Relaxed structures: PtNb2Te6

In PtNb2Te6, a fraction x of the Nb atoms was replaced by Ta. Every composition used one cell of 9 atoms with 2 of these sites, and the atoms and the lattice relaxed.

PtNb2Te6 (C2/m), relaxed in rVV10 (our DFT code):
{"group": "C2/m", "cell": {"a": 13.847, "b": 3.619, "c": 11.447, "beta": 117.52}, "sites": [["Nb", "4i", 0.1714, 0.5, 0.2832], ["Pt", "2a", 0, 0, 0], ["Te", "4i", 0.0027, 0, 0.7669], ["Te", "4i", 0.1613, 0.5, 0.5403], ["Te", "4i", 0.2176, 0, 0.1234]]}

PtNb2Te6 (C2/m), relaxed in BEEF-vdW (VASP):
{"group": "C2/m", "cell": {"a": 14.292, "b": 3.599, "c": 11.58, "beta": 119.37}, "sites": [["Nb", "4i", 0.1698, 0.5, 0.2827], ["Pt", "2a", 0, 0, 0], ["Te", "4i", 0.0002, 0, 0.2306], ["Te", "4i", 0.1661, 0.5, 0.5384], ["Te", "4i", 0.2137, 0, 0.1262]]}

PtNb2Te6 (C2/m), relaxed in vdW-DF-C09 (SIESTA):
{"group": "C2/m", "cell": {"a": 13.653, "b": 3.538, "c": 11.205, "beta": 117.45}, "sites": [["Nb", "4i", 0.1678, 0.5, 0.2806], ["Pt", "2a", 0, 0, 0], ["Te", "4i", 0.0067, 0, 0.7652], ["Te", "4i", 0.1615, 0.5, 0.5418], ["Te", "4i", 0.2191, 0, 0.1218]]}

PtTaNbTe6 (Cm), relaxed in rVV10 (our DFT code):
{"group": "Cm", "cell": {"a": 13.819, "b": 3.628, "c": 11.455, "beta": 117.29}, "sites": [["Nb", "2a", 0.328, 0, 0.7163], ["Pt", "2a", 0.4992, 0.5, 0.9986], ["Ta", "2a", 0.1732, 0.5, 0.2852], ["Te", "2a", 0.0022, 0, 0.7662], ["Te", "2a", 0.1607, 0.5, 0.5407], ["Te", "2a", 0.2169, 0, 0.1238], ["Te", "2a", 0.282, 0.5, 0.8762], ["Te", "2a", 0.3387, 0, 0.4599], ["Te", "2a", 0.4992, 0.5, 0.2332]]}

PtTaNbTe6 (Cm), relaxed in BEEF-vdW (VASP):
{"group": "Cm", "cell": {"a": 14.285, "b": 3.61, "c": 11.602, "beta": 119.23}, "sites": [["Nb", "2a", 0.3294, 0, 0.7166], ["Pt", "2a", 0.4993, 0.5, 0.9987], ["Ta", "2a", 0.1716, 0.5, 0.2847], ["Te", "2a", 0.0022, 0, 0.2307], ["Te", "2a", 0.1655, 0.5, 0.5385], ["Te", "2a", 0.2129, 0, 0.1267], ["Te", "2a", 0.2861, 0.5, 0.8732], ["Te", "2a", 0.3339, 0, 0.4621], ["Te", "2a", 0.499, 0.5, 0.7689]]}

PtTaNbTe6 (Cm), relaxed in vdW-DF-C09 (SIESTA):
{"group": "Cm", "cell": {"a": 13.582, "b": 3.546, "c": 11.194, "beta": 117.11}, "sites": [["Nb", "2a", 0.3315, 0, 0.7187], ["Pt", "2a", 0.4995, 0.5, 0.999], ["Ta", "2a", 0.1694, 0.5, 0.2821], ["Te", "2a", 0.0066, 0, 0.7643], ["Te", "2a", 0.1605, 0.5, 0.5423], ["Te", "2a", 0.219, 0, 0.1219], ["Te", "2a", 0.2803, 0.5, 0.878], ["Te", "2a", 0.3387, 0, 0.4583], ["Te", "2a", 0.4945, 0.5, 0.2353]]}

PtTa2Te6 (C2/m), relaxed in r2SCAN+rVV10 (our DFT code):
{"group": "C2/m", "cell": {"a": 13.706, "b": 3.592, "c": 11.284, "beta": 117.15}, "sites": [["Pt", "2a", 0, 0, 0], ["Ta", "4i", 0.1735, 0.5, 0.2859], ["Te", "4i", 0.0007, 0, 0.2336], ["Te", "4i", 0.163, 0.5, 0.541], ["Te", "4i", 0.2145, 0, 0.1231]]}

PtTa2Te6 (C2/m), relaxed in rVV10 (our DFT code):
{"group": "C2/m", "cell": {"a": 13.799, "b": 3.636, "c": 11.466, "beta": 117.09}, "sites": [["Pt", "2a", 0, 0, 0], ["Ta", "4i", 0.1738, 0.5, 0.2856], ["Te", "4i", 0.0002, 0, 0.7661], ["Te", "4i", 0.1608, 0.5, 0.5404], ["Te", "4i", 0.2173, 0, 0.1242]]}
